Relaxed structures from a DFT study of BNB adsorbed on Mo(321)

They can include metastable forms and reference structures, such as a clean host or a free molecule. Learned potentials proposed many of the starting structures, and made any amorphous part.

A slab (B2Mo66N), relaxed in rev-vdW-DF2 with the first 30 atoms held:
69
Lattice="9.9571 0 0 -1.9914 11.1768 0 0 0 22.5" pbc="T T F"
Mo 0 0 6
Mo 7.966 1.863 6
Mo 5.974 3.726 6
Mo 3.983 5.588 6
Mo 1.991 7.451 6
Mo 0 9.314 6
Mo 2.987 0.532 6.841
Mo 0.996 2.395 6.841
Mo 8.961 4.258 6.841
Mo 6.97 6.121 6.841
Mo 4.978 7.983 6.841
Mo 2.987 9.846 6.841
Mo 5.974 1.065 7.683
Mo 3.983 2.927 7.683
Mo 1.991 4.79 7.683
Mo 0 6.653 7.683
Mo 7.966 8.516 7.683
Mo 5.974 10.379 7.683
Mo 8.961 1.597 8.525
Mo 6.97 3.46 8.525
Mo 4.978 5.322 8.525
Mo 2.987 7.185 8.525
Mo 0.996 9.048 8.525
Mo -0.996 10.911 8.525
Mo 3.983 0.266 9.366
Mo 1.991 2.129 9.366
Mo 0 3.992 9.366
Mo 7.966 5.854 9.366
Mo 5.974 7.717 9.366
Mo 3.983 9.58 9.366
Mo 6.989 0.785 10.223
Mo 5 2.649 10.215
Mo 2.989 4.53 10.172
Mo 1.009 6.384 10.211
Mo -0.976 8.249 10.221
Mo 6.989 10.099 10.217
Mo 0.036 1.299 11.071
Mo 8.008 3.173 11.066
Mo 6.029 5.038 11.054
Mo 4.016 6.885 11.08
Mo 2.029 8.758 11.087
Mo 0.038 10.62 11.071
Mo 3.01 1.834 11.915
Mo 1.026 3.718 11.898
Mo -0.927 5.598 11.894
Mo 7.018 7.432 11.9
Mo 5.013 9.266 11.935
Mo 3.019 11.143 11.926
Mo 4.034 4.207 12.617
Mo 7.989 0.498 12.781
Mo 6.063 2.338 12.809
Mo 2.001 6.116 12.822
Mo 0.014 8.002 12.785
Mo 7.983 9.84 12.781
Mo 0.975 1.062 13.489
Mo 8.952 2.939 13.485
Mo 6.954 4.794 13.53
Mo 2.946 8.567 13.525
Mo 0.965 10.405 13.506
Mo 4.954 6.643 13.56
Mo 4.015 1.684 14.245
Mo 7.916 7.165 14.223
Mo 5.939 9.004 14.248
Mo 3.938 10.885 14.248
Mo 1.837 3.478 14.266
Mo -0.066 5.295 14.259
B 5.251 3.829 14.512
B 3.244 5.303 14.503
N 3.848 3.986 14.887

A slab (B2Mo66N), relaxed in rev-vdW-DF2 with the first 30 atoms held:
69
Lattice="9.9571 0 0 -1.9914 11.1768 0 0 0 22.5" pbc="T T F"
Mo 0 0 6
Mo 7.966 1.863 6
Mo 5.974 3.726 6
Mo 3.983 5.588 6
Mo 1.991 7.451 6
Mo 0 9.314 6
Mo 2.987 0.532 6.841
Mo 0.996 2.395 6.841
Mo 8.961 4.258 6.841
Mo 6.97 6.121 6.841
Mo 4.978 7.983 6.841
Mo 2.987 9.846 6.841
Mo 5.974 1.065 7.683
Mo 3.983 2.927 7.683
Mo 1.991 4.79 7.683
Mo 0 6.653 7.683
Mo 7.966 8.516 7.683
Mo 5.974 10.379 7.683
Mo 8.961 1.597 8.525
Mo 6.97 3.46 8.525
Mo 4.978 5.322 8.525
Mo 2.987 7.185 8.525
Mo 0.996 9.048 8.525
Mo -0.996 10.911 8.525
Mo 3.983 0.266 9.366
Mo 1.991 2.129 9.366
Mo 0 3.992 9.366
Mo 7.966 5.854 9.366
Mo 5.974 7.717 9.366
Mo 3.983 9.58 9.366
Mo 6.991 0.792 10.216
Mo 4.994 2.651 10.212
Mo 3.003 4.517 10.224
Mo 1.021 6.376 10.227
Mo -0.994 8.25 10.176
Mo 6.981 10.103 10.199
Mo 0.044 1.307 11.071
Mo 8 3.165 11.063
Mo 6.009 5.023 11.066
Mo 4.03 6.897 11.075
Mo 2.044 8.762 11.072
Mo 0.044 10.616 11.075
Mo 3.025 1.84 11.916
Mo 1.025 3.697 11.926
Mo -0.964 5.559 11.904
Mo 7.014 7.433 11.908
Mo 5.025 9.307 11.909
Mo 3.034 11.155 11.903
Mo 0.033 7.922 12.655
Mo 7.98 0.557 12.779
Mo 5.983 2.39 12.773
Mo 4.018 4.244 12.776
Mo 7.962 9.857 12.77
Mo 2.1 6.087 12.857
Mo 0.976 1.091 13.527
Mo 8.895 2.915 13.487
Mo 6.951 4.763 13.496
Mo 5.01 6.679 13.492
Mo 3.01 8.493 13.522
Mo 0.973 10.446 13.56
Mo 3.971 1.578 14.241
Mo 1.943 3.402 14.231
Mo 5.956 9.047 14.25
Mo 3.981 10.896 14.219
Mo -0.041 5.348 14.261
Mo 7.942 7.144 14.266
B -0.796 9.154 14.486
B 1.129 7.314 14.551
N 0.52 8.622 14.734

A slab (B2Mo66N), relaxed in rev-vdW-DF2 with the first 30 atoms held:
69
Lattice="9.9571 0 0 -1.9914 11.1768 0 0 0 22.5" pbc="T T F"
Mo 0 0 6
Mo 7.966 1.863 6
Mo 5.974 3.726 6
Mo 3.983 5.588 6
Mo 1.991 7.451 6
Mo 0 9.314 6
Mo 2.987 0.532 6.841
Mo 0.996 2.395 6.841
Mo 8.961 4.258 6.841
Mo 6.97 6.121 6.841
Mo 4.978 7.983 6.841
Mo 2.987 9.846 6.841
Mo 5.974 1.065 7.683
Mo 3.983 2.927 7.683
Mo 1.991 4.79 7.683
Mo 0 6.653 7.683
Mo 7.966 8.516 7.683
Mo 5.974 10.379 7.683
Mo 8.961 1.597 8.525
Mo 6.97 3.46 8.525
Mo 4.978 5.322 8.525
Mo 2.987 7.185 8.525
Mo 0.996 9.048 8.525
Mo -0.996 10.911 8.525
Mo 3.983 0.266 9.366
Mo 1.991 2.129 9.366
Mo 0 3.992 9.366
Mo 7.966 5.854 9.366
Mo 5.974 7.717 9.366
Mo 3.983 9.58 9.366
Mo 6.991 0.788 10.224
Mo 5.003 2.651 10.23
Mo 3.015 4.504 10.201
Mo 0.999 6.386 10.178
Mo -0.984 8.242 10.211
Mo 6.987 10.116 10.216
Mo 2.02 8.777 11.04
Mo 0.038 1.317 11.079
Mo 8.013 3.161 11.078
Mo 6.018 5.034 11.07
Mo 4.034 6.894 11.059
Mo 0.042 10.624 11.072
Mo 3.03 1.833 11.925
Mo 1.038 3.703 11.903
Mo -0.972 5.574 11.898
Mo 7.021 7.465 11.915
Mo 5.009 9.276 11.918
Mo 3.023 11.142 11.924
Mo 1.97 6.125 12.617
Mo 7.97 0.506 12.789
Mo 6.015 2.367 12.793
Mo 4.019 4.226 12.822
Mo 0.006 7.993 12.756
Mo 8.038 9.886 12.753
Mo 0.95 1.071 13.492
Mo 8.978 2.951 13.501
Mo 6.981 4.817 13.48
Mo 4.957 6.57 13.513
Mo 2.949 8.531 13.537
Mo 0.994 10.377 13.495
Mo 3.961 1.552 14.242
Mo 0.051 5.358 14.223
Mo 7.957 7.182 14.227
Mo 2.035 3.552 14.256
Mo 5.948 9.03 14.28
Mo 3.966 10.87 14.277
B 2.965 5.679 14.646
N 3.549 6.848 15.215
B 4.387 7.933 15.338

A slab (B2Mo66N), relaxed in rev-vdW-DF2 with the first 30 atoms held:
69
Lattice="9.9571 0 0 -1.9914 11.1768 0 0 0 22.5" pbc="T T F"
Mo 0 0 6
Mo 7.966 1.863 6
Mo 5.974 3.726 6
Mo 3.983 5.588 6
Mo 1.991 7.451 6
Mo 0 9.314 6
Mo 2.987 0.532 6.841
Mo 0.996 2.395 6.841
Mo 8.961 4.258 6.841
Mo 6.97 6.121 6.841
Mo 4.978 7.983 6.841
Mo 2.987 9.846 6.841
Mo 5.974 1.065 7.683
Mo 3.983 2.927 7.683
Mo 1.991 4.79 7.683
Mo 0 6.653 7.683
Mo 7.966 8.516 7.683
Mo 5.974 10.379 7.683
Mo 8.961 1.597 8.525
Mo 6.97 3.46 8.525
Mo 4.978 5.322 8.525
Mo 2.987 7.185 8.525
Mo 0.996 9.048 8.525
Mo -0.996 10.911 8.525
Mo 3.983 0.266 9.366
Mo 1.991 2.129 9.366
Mo 0 3.992 9.366
Mo 7.966 5.854 9.366
Mo 5.974 7.717 9.366
Mo 3.983 9.58 9.366
Mo 6.972 0.799 10.176
Mo 4.99 2.651 10.199
Mo 3.008 4.517 10.216
Mo 1.012 6.377 10.212
Mo -0.98 8.243 10.225
Mo 6.996 10.102 10.227
Mo 0.053 1.311 11.072
Mo 8.01 3.164 11.075
Mo 6.018 5.033 11.071
Mo 4.017 6.891 11.063
Mo 2.026 8.749 11.066
Mo 0.047 10.622 11.075
Mo 3.034 1.856 11.908
Mo 1.042 3.703 11.904
Mo -0.958 5.565 11.916
Mo 7 7.423 11.926
Mo 5.011 9.285 11.904
Mo 3.031 11.158 11.908
Mo 7.999 0.472 12.655
Mo 5.97 2.406 12.77
Mo 3.997 4.283 12.779
Mo 2.001 6.116 12.773
Mo 0.035 7.97 12.776
Mo 8.074 9.814 12.857
Mo 1.021 1.043 13.521
Mo 6.951 4.816 13.526
Mo 4.912 6.641 13.487
Mo 2.968 8.488 13.497
Mo 1.027 10.404 13.492
Mo 8.938 2.995 13.562
Mo 3.964 1.597 14.25
Mo 1.99 3.443 14.22
Mo -0.012 5.303 14.242
Mo 7.917 7.128 14.231
Mo 5.934 9.075 14.261
Mo 3.958 10.868 14.265
B 7.167 1.703 14.487
B 7.104 11.041 14.552
N 8.482 1.171 14.735
